Relaxed structures from a DFT study of an interstitial O2 molecule in amorphous In-Ga oxide (In:Ga = 1:5)

They can include metastable forms and reference structures, such as a clean host or a free molecule. Learned potentials proposed many of the starting structures, and made any amorphous part.

A periodic cell (Ga60In12O110, net moment 2 μB), relaxed in r2SCAN:
182
Lattice="13.0567 0 0 0 13.0567 0 0 0 13.0567" pbc="T T T"
O 5.144 10.657 0.05
O 12.492 10.255 0.187
O 12.6 2.474 0.263
Ga 9.621 5.318 0.403
In 1.037 11.566 0.44
O 1.744 0.501 0.609
O 6.073 5.564 0.589
In 7.122 10.403 0.608
Ga 6.268 1.326 0.791
O 4.556 0.448 0.852
Ga 12.193 4.161 0.851
O 12.841 7.422 0.928
O 9.841 8.671 0.953
Ga 2.333 4.026 1.197
O 3.357 5.5 1.236
O 10.986 0.067 1.44
Ga 2.984 8.747 1.544
Ga 9.634 11.793 1.532
O 0.662 4.81 1.575
O 9.209 2.101 1.677
Ga 3.037 1.049 1.764
O 4.545 7.827 1.843
O 2.26 10.37 1.782
O 10.694 4.514 1.864
O 8.646 6.172 1.869
In 11.66 9.189 1.86
O 7.876 11.972 2.13
O 7.293 9.039 2.237
O 3.053 2.772 2.33
Ga 6.803 5.512 2.263
Ga 8.808 7.967 2.342
Ga 0.515 6.575 2.379
O 6.547 1.52 2.569
O 2.062 7.549 2.635
O 0.313 11.822 2.64
O 9.197 1.399 2.659
O 10.704 10.911 2.703
O 7.685 4.01 2.94
Ga 3.432 6.322 2.907
Ga 5.794 8.336 3.103
Ga 11.766 12.551 3.132
Ga 1.162 10.337 3.305
O 5.18 4.57 3.377
O 13.008 8.919 3.42
Ga 7.115 12.97 3.442
O 2.68 0.327 3.465
In 9.576 4.573 3.583
O 6.623 6.757 3.64
O 10.1 8.059 3.618
O 12.646 1.292 3.66
O 2.353 4.954 3.692
O 5.48 12.193 3.749
Ga 6.307 3.029 3.756
O 12.97 6.204 4.076
Ga 3.472 3.524 4.201
O 4.844 9.4 4.215
Ga 4.279 0.379 4.414
Ga 1.264 1.143 4.408
O 4.759 2.124 4.519
O 4.067 6.99 4.516
O 9.805 2.737 4.715
O 2.24 10.23 4.714
O 10.759 12.976 4.662
Ga 0.871 4.574 4.814
O 7.692 0.63 5.049
Ga 11.45 1.921 4.955
O 1.837 2.802 4.971
Ga 5.377 5.741 4.959
O 12.201 3.827 5.055
Ga 12.943 7.818 5.074
Ga 5.122 10.898 5.222
Ga 3.295 8.595 5.321
Ga 10.034 8.785 5.272
O 9.636 5.44 5.483
O 6.921 3.326 5.552
O 9.222 10.382 5.649
Ga 8.396 2.227 5.768
O 4.324 4.394 5.809
O 1.583 7.844 5.826
O 11.794 9.147 5.776
O 1.03 0.053 5.912
O 6.758 10.971 6.038
Ga 10.066 11.99 6.027
O 4.187 12.495 5.957
Ga 11.327 4.972 6.271
O 6.478 6.285 6.353
In 2.275 11.454 6.434
O 8.811 7.974 6.513
O 3.899 9.969 6.507
O 1.595 4.964 6.557
Ga 8.323 6.151 6.624
O 12.104 6.624 6.62
Ga 5.276 3.075 6.746
O 11.535 1.427 6.766
Ga 7.835 9.647 6.909
In 6.89 12.843 6.897
Ga 2.041 6.664 7.159
O 3.746 7.312 7.199
O 3.615 2.289 7.299
O 8.922 12.781 7.309
Ga 0.117 0.752 7.356
Ga 12.154 10.045 7.384
Ga 2.272 3.493 7.457
O 11.142 11.56 7.522
O 6.124 1.562 7.586
O 8.892 2.44 7.575
Ga 5.522 7.272 7.607
O 6.249 8.944 7.65
O 0.868 10.334 7.594
O 0.82 2.43 7.85
O 11.312 4.194 7.884
Ga 10.719 2.518 8.112
O 8.34 5.123 8.169
O 5.857 4.013 8.358
Ga 12.153 7.029 8.447
In 4.582 10.148 8.419
O 3.018 12.083 8.4
In 4.249 0.705 8.524
O 11.42 8.757 8.544
O 8.797 10.188 8.499
O 5.688 12.039 8.485
Ga 7.58 3.324 8.589
O 0.953 6.723 8.713
Ga 9.495 11.892 8.82
O 0.364 12.915 8.91
O 2.569 4.254 9.255
O 5.714 6.876 9.377
Ga 9.757 8.898 9.403
In 1.554 11.057 9.493
O 11.647 1.778 9.583
Ga 0.257 2.597 9.583
O 10.979 6.383 9.713
O 3.04 9.6 9.734
Ga 5.49 5.108 9.799
O 8.273 7.85 9.802
Ga 1.456 5.529 10.048
In 8.819 5.86 10.068
O 7.998 12.337 10.126
O 4.502 2.038 10.2
Ga 6.348 11.67 10.176
Ga 12.166 12.823 10.248
O 7.592 2.32 10.253
O 9.87 3.91 10.307
O 0.032 4.31 10.285
O 5.763 9.94 10.27
O 10.414 12.323 10.346
O 1.627 1.94 10.624
O 12.874 11.029 10.565
Ga 11.416 4.875 10.681
Ga 6.579 8.251 10.664
Ga 3.186 3.203 10.848
O 7.04 4.95 10.809
Ga 6.066 1.549 11.144
O 0.014 8.149 11.11
O 10.357 9.283 11.125
O 5.217 12.804 11.107
O 4.362 4.7 11.198
Ga 8.998 2.781 11.445
Ga 12.153 9.646 11.498
In 3.868 9.515 11.626
O 1.907 6.043 11.726
O 5.097 7.832 11.738
Ga 8.909 12.757 11.678
O 12.754 0.301 11.977
O 9.885 1.296 12.088
O 9.197 6.524 12.102
O 2.696 11.398 12.061
O 7.562 8.992 12.163
Ga 9.262 8.345 12.293
Ga 1.091 1.707 12.397
O 7.283 0.611 12.477
Ga 6.719 4.331 12.509
O 11.323 4.977 12.517
Ga 0.923 7.453 12.47
In 4.107 6.309 12.601
Ga 4.273 12.21 12.614
O 5.817 2.712 12.679
O 2.395 3.107 12.659
O 8.509 3.862 12.887
O 2.592 8.294 12.861
O 8.997 11.376 12.913
Ga 11.441 1.06 13.053

A periodic cell (Ga60In12O110, net moment 2 μB), relaxed in HSE06:
182
Lattice="13.0567 0 0 0 13.0567 0 0 0 13.0567" pbc="T T T"
O 5.182 10.659 0.047
O 12.532 10.266 0.186
O 12.591 2.469 0.287
Ga 9.615 5.318 0.414
In 1.083 11.55 0.478
O 1.734 0.501 0.6
O 6.066 5.553 0.588
In 7.137 10.392 0.617
Ga 6.266 1.336 0.786
O 4.558 0.461 0.857
Ga 12.179 4.151 0.876
O 12.858 7.432 0.93
O 9.862 8.666 0.956
Ga 2.329 4.042 1.184
O 3.348 5.519 1.22
O 10.983 0.065 1.44
Ga 2.983 8.733 1.547
Ga 9.636 11.794 1.53
O 0.655 4.813 1.571
Ga 3.027 1.069 1.744
O 9.229 2.107 1.669
In 11.68 9.198 1.84
O 2.268 10.352 1.812
O 10.685 4.528 1.887
O 8.629 6.182 1.856
O 4.543 7.829 1.861
O 7.89 11.962 2.142
O 7.296 9.034 2.238
O 3.043 2.785 2.308
Ga 6.799 5.517 2.263
Ga 8.815 7.968 2.337
Ga 0.517 6.572 2.378
O 9.216 1.423 2.641
O 6.574 1.523 2.56
O 2.061 7.541 2.632
O 10.72 10.904 2.678
O 0.318 11.805 2.655
Ga 3.433 6.322 2.906
O 7.682 4.024 2.953
Ga 5.796 8.341 3.108
Ga 11.769 12.541 3.129
Ga 1.16 10.319 3.321
O 2.678 0.342 3.44
O 5.184 4.573 3.368
O 12.997 8.914 3.418
Ga 7.124 12.971 3.439
In 9.566 4.555 3.598
O 6.609 6.756 3.639
O 10.076 8.051 3.63
O 12.642 1.28 3.665
O 2.36 4.953 3.687
O 5.495 12.192 3.748
Ga 6.3 3.03 3.751
O 12.981 6.201 4.076
Ga 3.473 3.52 4.193
O 4.852 9.392 4.233
Ga 4.276 0.368 4.384
Ga 1.266 1.142 4.398
O 4.748 2.113 4.473
O 4.059 6.988 4.521
O 9.805 2.732 4.731
O 2.235 10.212 4.727
O 10.765 12.955 4.661
Ga 0.88 4.569 4.812
Ga 11.452 1.918 4.949
O 1.833 2.802 4.943
Ga 5.373 5.742 4.954
O 7.709 0.607 5.052
O 12.206 3.827 5.053
Ga 12.94 7.808 5.075
Ga 5.115 10.895 5.222
Ga 3.294 8.589 5.336
Ga 10.02 8.787 5.27
O 6.915 3.292 5.545
O 9.629 5.434 5.482
O 9.206 10.378 5.65
Ga 8.39 2.208 5.771
O 4.348 4.378 5.792
O 1.576 7.841 5.834
O 11.781 9.125 5.778
O 1.042 0.064 5.909
O 4.156 12.469 5.911
Ga 10.054 11.983 6.023
O 6.74 10.961 6.059
Ga 11.325 4.967 6.262
O 6.476 6.276 6.356
In 2.273 11.453 6.423
O 8.8 7.975 6.51
O 3.892 9.963 6.52
O 1.611 4.961 6.551
Ga 8.321 6.158 6.62
O 12.103 6.611 6.624
O 11.547 1.424 6.753
Ga 5.284 3.069 6.753
Ga 7.83 9.639 6.917
In 6.889 12.824 6.899
Ga 2.035 6.661 7.161
O 3.743 7.298 7.207
Ga 0.132 0.765 7.347
O 3.609 2.318 7.311
O 8.915 12.775 7.31
Ga 12.14 10.035 7.376
O 6.056 1.503 7.535
Ga 2.264 3.503 7.479
O 11.119 11.538 7.514
O 8.883 2.443 7.579
Ga 5.518 7.264 7.611
O 0.85 10.35 7.577
O 6.244 8.934 7.659
O 0.813 2.441 7.857
O 11.289 4.186 7.867
Ga 10.723 2.507 8.088
O 8.357 5.157 8.185
O 5.895 3.985 8.366
Ga 12.146 7.017 8.445
In 4.593 10.147 8.418
O 2.989 12.122 8.371
In 4.237 0.712 8.504
O 11.414 8.746 8.54
O 8.801 10.18 8.5
O 5.67 12.029 8.492
Ga 7.641 3.384 8.619
O 0.946 6.711 8.712
Ga 9.49 11.886 8.817
O 0.341 12.922 8.897
O 2.553 4.254 9.269
O 5.724 6.86 9.374
Ga 9.765 8.907 9.417
In 1.54 11.075 9.453
O 11.636 1.79 9.568
Ga 0.243 2.604 9.586
O 10.985 6.375 9.722
O 3.053 9.666 9.743
Ga 5.508 5.097 9.794
O 8.283 7.862 9.83
Ga 1.443 5.529 10.055
In 8.828 5.882 10.088
O 7.995 12.323 10.129
O 4.49 2.021 10.199
Ga 6.339 11.673 10.177
Ga 12.159 12.831 10.243
O 7.596 2.332 10.255
O 9.854 3.928 10.326
O 0.018 4.317 10.287
O 5.77 9.94 10.275
O 10.409 12.33 10.334
O 1.608 1.954 10.629
O 12.889 11.045 10.559
Ga 11.407 4.876 10.703
Ga 6.581 8.26 10.68
Ga 3.181 3.195 10.845
O 7.053 4.95 10.81
Ga 6.066 1.556 11.138
O 0.024 8.166 11.12
O 10.376 9.286 11.133
O 5.234 12.809 11.126
O 4.366 4.697 11.181
Ga 8.994 2.783 11.454
Ga 12.175 9.666 11.498
In 3.87 9.526 11.63
O 1.913 6.062 11.718
O 5.08 7.833 11.727
Ga 8.9 12.762 11.675
O 12.735 0.336 11.954
O 9.882 1.296 12.086
O 9.223 6.528 12.108
O 2.731 11.388 12.12
O 7.57 8.975 12.186
Ga 9.277 8.348 12.298
Ga 1.075 1.711 12.397
O 7.289 0.634 12.475
Ga 6.722 4.332 12.508
O 11.313 4.956 12.536
Ga 0.935 7.468 12.471
In 4.111 6.297 12.581
Ga 4.305 12.208 12.633
O 5.821 2.716 12.67
O 2.383 3.112 12.651
O 8.506 3.866 12.891
O 2.596 8.314 12.861
O 8.984 11.387 12.916
Ga 11.435 1.058 13.053

A periodic cell (Ga60In12O110, charge -1, net moment 1 μB), relaxed in r2SCAN:
182
Lattice="13.0567 0 0 0 13.0567 0 0 0 13.0567" pbc="T T T"
O 5.145 10.677 0.028
Ga 11.444 1.176 0.081
O 12.751 2.547 0.123
O 12.482 10.238 0.187
Ga 9.634 5.455 0.415
In 0.997 11.598 0.375
O 1.827 0.486 0.556
O 5.981 5.512 0.582
In 7.124 10.461 0.577
Ga 6.345 1.325 0.796
O 4.616 0.458 0.866
Ga 12.082 4.128 0.928
O 12.858 7.424 0.906
O 9.823 8.731 0.924
Ga 2.283 4.021 1.144
O 3.265 5.528 1.216
O 10.733 2.616 1.325
O 10.972 0.036 1.444
Ga 2.926 8.725 1.52
Ga 9.655 11.778 1.502
O 0.615 4.761 1.598
Ga 3.07 1.07 1.741
O 8.449 6.326 1.673
O 2.224 10.362 1.733
O 4.5 7.808 1.819
O 10.806 5.144 1.949
In 11.644 9.16 1.854
O 7.909 12.016 2.099
O 9.747 2.516 2.175
Ga 6.779 5.585 2.241
O 7.26 9.12 2.224
O 3.018 2.79 2.302
Ga 8.767 8.02 2.299
Ga 0.475 6.527 2.355
O 6.734 1.582 2.55
O 2.022 7.545 2.645
O 0.31 11.853 2.597
O 10.7 10.887 2.704
Ga 3.404 6.322 2.905
O 7.683 4.141 2.99
Ga 5.759 8.386 3.038
Ga 11.749 12.539 3.106
Ga 1.125 10.354 3.247
O 2.691 0.332 3.438
O 5.16 4.601 3.368
O 12.989 8.931 3.419
Ga 7.177 13.007 3.426
In 9.67 4.416 3.53
O 6.558 6.821 3.629
O 10.07 8.084 3.567
O 12.65 1.279 3.659
Ga 6.346 3.074 3.742
O 2.359 4.956 3.709
O 5.533 12.227 3.713
O 12.991 6.203 4.085
O 4.745 9.469 4.079
Ga 3.485 3.524 4.176
Ga 4.3 0.381 4.37
Ga 1.274 1.138 4.393
O 4.78 2.125 4.405
O 4.02 7.018 4.541
O 2.178 10.251 4.68
O 10.769 12.956 4.657
O 9.796 2.659 4.775
Ga 0.868 4.561 4.803
Ga 5.353 5.768 4.947
Ga 11.442 1.856 4.964
O 1.853 2.791 4.965
O 12.189 3.808 5.012
O 7.728 0.589 5.061
Ga 12.955 7.81 5.068
Ga 3.223 8.656 5.188
Ga 10.035 8.785 5.228
Ga 5.116 10.893 5.159
O 9.64 5.389 5.438
O 6.924 3.283 5.561
O 9.215 10.374 5.624
Ga 8.386 2.183 5.823
O 4.35 4.377 5.802
O 1.595 7.857 5.84
O 11.79 9.133 5.761
O 1.036 0.049 5.904
O 4.178 12.457 5.889
O 6.741 10.919 5.991
Ga 10.058 11.976 6.014
Ga 11.32 4.956 6.238
O 6.494 6.251 6.336
In 2.277 11.448 6.416
O 1.59 4.956 6.544
O 8.816 7.958 6.464
O 3.889 9.917 6.454
Ga 8.347 6.126 6.566
O 12.096 6.61 6.604
O 11.546 1.395 6.782
Ga 5.314 3.078 6.769
Ga 7.836 9.615 6.877
In 6.877 12.785 6.869
Ga 2.068 6.65 7.153
O 3.636 2.297 7.292
O 8.915 12.775 7.292
Ga 0.133 0.732 7.364
Ga 2.281 3.485 7.431
O 3.767 7.189 7.378
Ga 12.155 10.032 7.365
O 6.082 1.487 7.534
O 11.136 11.541 7.502
O 8.902 2.431 7.622
Ga 5.553 7.221 7.616
O 6.251 8.908 7.616
O 0.864 10.343 7.584
O 0.836 2.412 7.838
O 11.33 4.176 7.853
Ga 10.743 2.507 8.121
O 8.387 5.163 8.161
O 5.932 3.984 8.376
Ga 12.158 7.001 8.431
In 4.582 10.089 8.377
O 3.012 12.098 8.359
In 4.264 0.699 8.517
O 11.428 8.74 8.526
O 8.797 10.188 8.457
O 5.681 11.982 8.456
Ga 7.687 3.396 8.667
O 0.953 6.71 8.695
Ga 9.495 11.893 8.803
O 0.352 12.905 8.928
O 2.57 4.232 9.239
O 5.821 6.856 9.386
Ga 9.771 8.921 9.377
In 1.562 11.075 9.481
O 11.674 1.784 9.598
Ga 0.291 2.588 9.578
O 11.013 6.351 9.714
O 3.042 9.612 9.713
Ga 5.542 5.099 9.806
O 8.296 7.884 9.793
Ga 1.463 5.517 10.023
In 8.86 5.903 10.062
O 8.001 12.319 10.11
O 4.543 2.04 10.183
O 5.76 9.922 10.243
Ga 6.346 11.652 10.152
O 7.631 2.326 10.287
O 9.853 3.903 10.277
O 0.043 4.299 10.262
O 10.424 12.317 10.32
Ga 12.176 12.835 10.302
O 1.669 1.908 10.591
O 12.913 11.04 10.605
Ga 11.422 4.832 10.689
Ga 6.582 8.246 10.659
Ga 3.221 3.2 10.822
O 7.096 4.942 10.818
Ga 6.1 1.541 11.14
O 0.001 8.141 11.09
O 10.364 9.334 11.092
O 5.222 12.801 11.081
O 4.383 4.706 11.167
Ga 9.034 2.808 11.498
Ga 12.162 9.644 11.496
In 3.869 9.523 11.612
O 1.907 6.031 11.703
O 5.082 7.825 11.719
Ga 8.937 12.765 11.654
O 12.742 0.273 12.045
O 2.71 11.408 12.031
O 9.908 1.29 12.059
O 9.274 6.593 12.051
O 7.544 9.009 12.152
Ga 9.26 8.411 12.262
Ga 1.142 1.7 12.365
Ga 0.921 7.44 12.442
O 7.295 0.57 12.463
Ga 6.757 4.334 12.527
O 11.266 4.883 12.512
O 2.484 3.09 12.621
In 4.106 6.292 12.596
Ga 4.274 12.236 12.606
O 5.876 2.701 12.676
O 2.578 8.297 12.826
O 8.547 3.913 12.938
O 9.005 11.368 12.881

A periodic cell (Ga60In12O110, charge -1, net moment 1 μB), relaxed in HSE06:
182
Lattice="13.0567 0 0 0 13.0567 0 0 0 13.0567" pbc="T T T"
O 5.189 10.676 0.025
Ga 11.436 1.174 0.079
O 12.743 2.539 0.156
O 12.525 10.249 0.185
Ga 9.629 5.443 0.418
In 1.049 11.579 0.423
O 1.813 0.488 0.555
O 5.98 5.512 0.576
In 7.146 10.439 0.582
Ga 6.347 1.336 0.796
O 4.618 0.47 0.875
Ga 12.074 4.119 0.94
O 12.867 7.433 0.909
O 9.844 8.72 0.923
Ga 2.281 4.036 1.134
O 3.266 5.542 1.2
O 10.703 2.606 1.324
O 10.976 0.035 1.446
Ga 2.925 8.712 1.52
Ga 9.653 11.79 1.506
O 0.609 4.768 1.588
Ga 3.062 1.088 1.724
O 8.445 6.329 1.662
O 4.499 7.818 1.839
In 11.663 9.174 1.835
O 2.237 10.347 1.769
O 10.785 5.112 1.96
O 7.918 12.008 2.115
O 9.731 2.498 2.157
Ga 6.776 5.591 2.235
O 7.267 9.109 2.222
O 3.014 2.803 2.282
Ga 8.778 8.017 2.292
Ga 0.476 6.524 2.353
O 6.743 1.582 2.548
O 2.019 7.536 2.634
O 0.316 11.831 2.618
O 10.712 10.884 2.68
Ga 3.404 6.324 2.901
O 7.673 4.148 2.988
Ga 5.764 8.39 3.047
Ga 11.755 12.529 3.104
Ga 1.129 10.333 3.271
O 2.693 0.348 3.419
O 5.16 4.604 3.358
O 12.981 8.925 3.417
Ga 7.185 13.011 3.428
In 9.648 4.399 3.531
O 6.548 6.818 3.624
O 10.052 8.081 3.576
O 12.651 1.263 3.666
Ga 6.336 3.077 3.734
O 2.364 4.956 3.701
O 5.549 12.229 3.724
O 13 6.199 4.082
O 4.776 9.457 4.123
Ga 3.486 3.525 4.165
Ga 4.3 0.376 4.348
Ga 1.279 1.137 4.385
O 4.772 2.12 4.374
O 4.015 7.017 4.539
O 2.187 10.234 4.696
O 10.774 12.937 4.657
O 9.802 2.656 4.774
Ga 0.876 4.556 4.802
O 1.853 2.793 4.937
Ga 5.351 5.772 4.937
Ga 11.444 1.849 4.955
O 12.199 3.804 5.012
O 7.743 0.575 5.068
Ga 12.953 7.8 5.066
Ga 3.237 8.649 5.221
Ga 10.022 8.781 5.228
Ga 5.121 10.9 5.171
O 9.629 5.378 5.432
O 6.921 3.263 5.548
O 9.202 10.367 5.627
Ga 8.386 2.177 5.812
O 4.369 4.37 5.782
O 1.59 7.854 5.845
O 11.778 9.11 5.761
O 1.051 0.062 5.903
O 4.157 12.448 5.858
O 6.731 10.926 6.032
Ga 10.049 11.967 6.012
Ga 11.315 4.949 6.221
O 6.489 6.252 6.334
In 2.279 11.454 6.406
O 1.609 4.953 6.539
O 8.807 7.954 6.463
O 3.886 9.928 6.476
Ga 8.343 6.125 6.563
O 12.095 6.595 6.6
O 11.558 1.395 6.768
Ga 5.317 3.081 6.766
Ga 7.837 9.609 6.889
In 6.886 12.787 6.886
Ga 2.063 6.65 7.153
O 3.634 2.325 7.303
O 8.914 12.763 7.3
Ga 0.146 0.747 7.357
O 3.764 7.195 7.359
Ga 12.145 10.018 7.356
O 6.048 1.467 7.505
Ga 2.275 3.497 7.457
O 11.119 11.517 7.494
O 8.896 2.429 7.612
Ga 5.547 7.22 7.615
O 6.248 8.904 7.624
O 0.851 10.358 7.564
O 0.833 2.423 7.847
O 11.306 4.171 7.832
Ga 10.745 2.499 8.096
O 8.385 5.172 8.166
O 2.98 12.145 8.336
O 5.946 3.971 8.377
Ga 12.149 6.985 8.422
In 4.601 10.099 8.38
In 4.25 0.714 8.502
O 11.426 8.725 8.519
O 8.807 10.173 8.464
O 5.662 11.995 8.471
Ga 7.707 3.409 8.669
O 0.945 6.698 8.691
Ga 9.498 11.877 8.804
O 0.33 12.911 8.915
O 2.555 4.236 9.255
O 5.817 6.85 9.382
Ga 9.781 8.914 9.389
In 1.547 11.092 9.438
O 11.662 1.795 9.578
Ga 0.272 2.597 9.582
O 11.01 6.344 9.711
O 3.061 9.684 9.72
Ga 5.552 5.093 9.801
O 8.304 7.882 9.814
Ga 1.448 5.519 10.031
In 8.859 5.904 10.068
O 8.001 12.303 10.115
O 4.527 2.023 10.186
O 5.772 9.926 10.247
Ga 6.339 11.662 10.161
O 7.623 2.336 10.283
O 9.842 3.917 10.296
O 0.025 4.309 10.262
O 10.422 12.318 10.314
Ga 12.17 12.84 10.299
O 1.645 1.924 10.598
O 12.928 11.052 10.594
Ga 11.41 4.84 10.707
Ga 6.584 8.252 10.67
Ga 3.212 3.194 10.823
O 7.097 4.947 10.82
Ga 6.095 1.55 11.141
O 0.011 8.156 11.101
O 10.383 9.327 11.1
O 5.24 12.808 11.108
O 4.383 4.705 11.153
Ga 9.024 2.804 11.498
Ga 12.182 9.663 11.495
In 3.872 9.535 11.616
O 1.911 6.051 11.696
O 5.066 7.83 11.709
Ga 8.932 12.768 11.652
O 12.723 0.308 12.022
O 9.904 1.29 12.052
O 9.293 6.584 12.05
O 2.747 11.396 12.099
O 7.558 8.986 12.166
Ga 9.276 8.397 12.262
Ga 1.121 1.701 12.367
Ga 0.929 7.454 12.446
O 7.305 0.6 12.463
Ga 6.755 4.336 12.524
O 11.266 4.877 12.528
O 2.469 3.095 12.617
In 4.112 6.283 12.577
Ga 4.311 12.23 12.632
O 5.875 2.707 12.673
O 2.579 8.318 12.825
O 8.538 3.912 12.932
O 8.993 11.381 12.89

A periodic cell (Ga60In12O110, charge -2), relaxed in r2SCAN:
182
Lattice="13.0567 0 0 0 13.0567 0 0 0 13.0567" pbc="T T T"
O 5.129 10.674 0.041
Ga 11.463 1.261 0.184
O 12.479 10.21 0.184
Ga 9.629 5.481 0.428
In 0.946 11.63 0.376
O 1.772 0.531 0.592
O 5.98 5.485 0.603
In 7.112 10.47 0.592
Ga 6.328 1.313 0.823
O 4.591 0.455 0.884
Ga 12.066 4.109 0.928
O 12.866 7.425 0.91
O 9.822 8.736 0.931
Ga 2.284 4.009 1.136
O 3.274 5.511 1.224
O 10.972 13.035 1.419
Ga 2.928 8.715 1.518
Ga 9.662 11.742 1.512
O 0.619 4.754 1.568
O 8.409 6.361 1.646
O 11.405 2.506 1.711
O 2.238 10.356 1.72
Ga 3.042 1.066 1.766
O 4.503 7.794 1.817
O 10.758 5.143 1.929
In 11.652 9.153 1.865
O 7.917 11.995 2.119
O 7.254 9.124 2.236
O 3.015 2.789 2.313
Ga 6.805 5.559 2.26
Ga 0.479 6.508 2.345
Ga 8.766 8.024 2.308
O 0.287 11.79 2.547
O 6.757 1.564 2.565
O 2.027 7.532 2.642
O 10.7 10.857 2.723
O 10.536 2.416 2.86
Ga 3.403 6.308 2.911
O 7.721 4.104 2.991
Ga 5.762 8.363 3.038
Ga 11.753 12.533 3.096
Ga 1.141 10.335 3.234
O 5.186 4.582 3.388
O 13.001 8.918 3.428
Ga 7.198 12.992 3.445
O 2.71 0.313 3.463
In 9.73 4.306 3.543
O 6.559 6.805 3.642
O 10.069 8.102 3.57
O 12.732 1.112 3.743
O 2.363 4.941 3.717
O 5.549 12.203 3.709
Ga 6.374 3.059 3.768
O 13.003 6.203 4.075
O 4.745 9.447 4.081
Ga 3.495 3.513 4.187
Ga 4.328 0.364 4.374
O 4.789 2.111 4.395
Ga 1.32 1.109 4.477
O 4.021 7.001 4.546
O 10.647 12.964 4.577
O 2.188 10.245 4.677
Ga 11.336 1.868 4.752
Ga 0.862 4.554 4.802
O 1.878 2.784 5.002
O 12.194 3.817 4.974
Ga 5.358 5.754 4.961
O 7.678 0.604 5.089
O 9.754 2.78 5.102
Ga 12.953 7.797 5.072
Ga 3.223 8.643 5.185
Ga 10.035 8.794 5.233
Ga 5.121 10.871 5.154
O 9.654 5.468 5.393
O 6.887 3.292 5.603
O 9.229 10.385 5.65
O 4.344 4.372 5.819
O 1.599 7.851 5.842
O 11.794 9.128 5.766
O 4.204 12.435 5.896
O 1.102 0.033 5.985
Ga 8.311 2.166 5.951
O 6.745 10.894 5.987
Ga 10.059 12.01 6.01
Ga 11.295 4.934 6.205
O 6.499 6.253 6.346
In 2.292 11.419 6.435
O 1.585 4.954 6.544
O 8.815 7.97 6.478
O 3.894 9.895 6.462
Ga 8.362 6.125 6.556
O 12.101 6.591 6.594
O 11.54 1.366 6.684
Ga 5.308 3.082 6.808
Ga 7.846 9.616 6.894
In 6.85 12.755 6.877
Ga 2.072 6.642 7.154
O 3.63 2.297 7.323
O 8.897 12.773 7.297
Ga 0.084 0.724 7.365
Ga 2.256 3.468 7.421
O 3.773 7.174 7.389
Ga 12.146 10.036 7.367
O 6.057 1.461 7.534
O 11.141 11.559 7.495
Ga 5.56 7.222 7.626
O 6.254 8.912 7.642
O 0.86 10.331 7.598
O 8.859 2.381 7.742
O 0.808 2.409 7.835
O 11.28 4.162 7.823
Ga 10.749 2.463 8.02
O 8.389 5.181 8.171
O 5.948 3.969 8.413
Ga 12.15 6.986 8.417
In 4.574 10.088 8.396
O 3.032 12.071 8.382
In 4.259 0.693 8.539
O 11.419 8.734 8.519
O 8.798 10.208 8.478
O 5.689 11.966 8.478
O 0.953 6.72 8.69
Ga 7.717 3.431 8.758
Ga 9.483 11.919 8.823
O 0.341 12.906 8.946
O 2.575 4.237 9.233
O 5.819 6.855 9.399
Ga 9.77 8.927 9.381
In 1.547 11.081 9.492
O 11.651 1.775 9.555
Ga 0.26 2.589 9.577
O 11.016 6.349 9.714
O 3.028 9.609 9.73
Ga 5.539 5.099 9.823
O 8.287 7.898 9.792
Ga 1.46 5.517 10.013
In 8.871 5.922 10.072
O 7.998 12.331 10.144
O 4.545 2.034 10.202
O 0.027 4.32 10.206
Ga 6.349 11.649 10.178
O 9.839 3.929 10.321
O 5.747 9.923 10.263
O 10.413 12.351 10.342
Ga 12.174 12.845 10.341
O 7.633 2.326 10.357
O 1.667 1.909 10.565
O 12.889 11.03 10.6
Ga 11.427 4.836 10.72
Ga 6.578 8.25 10.67
Ga 3.211 3.199 10.813
O 7.102 4.934 10.826
O 0.007 8.132 11.087
O 10.36 9.331 11.097
O 5.208 12.794 11.094
Ga 6.096 1.532 11.171
O 4.38 4.703 11.177
Ga 9.056 2.814 11.541
Ga 12.16 9.628 11.5
In 3.857 9.523 11.626
O 1.904 6.019 11.699
O 5.08 7.824 11.73
Ga 8.946 12.782 11.695
O 2.687 11.423 12.045
O 12.739 0.233 12.104
O 9.235 6.612 12.057
O 9.902 1.311 12.167
O 7.533 9.025 12.158
Ga 1.12 1.709 12.336
Ga 9.248 8.426 12.274
Ga 0.917 7.424 12.441
O 7.27 0.534 12.498
Ga 6.773 4.322 12.543
O 11.271 4.968 12.53
O 2.492 3.076 12.617
In 4.119 6.284 12.613
Ga 4.257 12.234 12.621
O 5.878 2.694 12.703
O 12.673 2.677 12.808
O 2.581 8.276 12.826
O 8.993 11.355 12.89
O 8.558 3.912 12.98
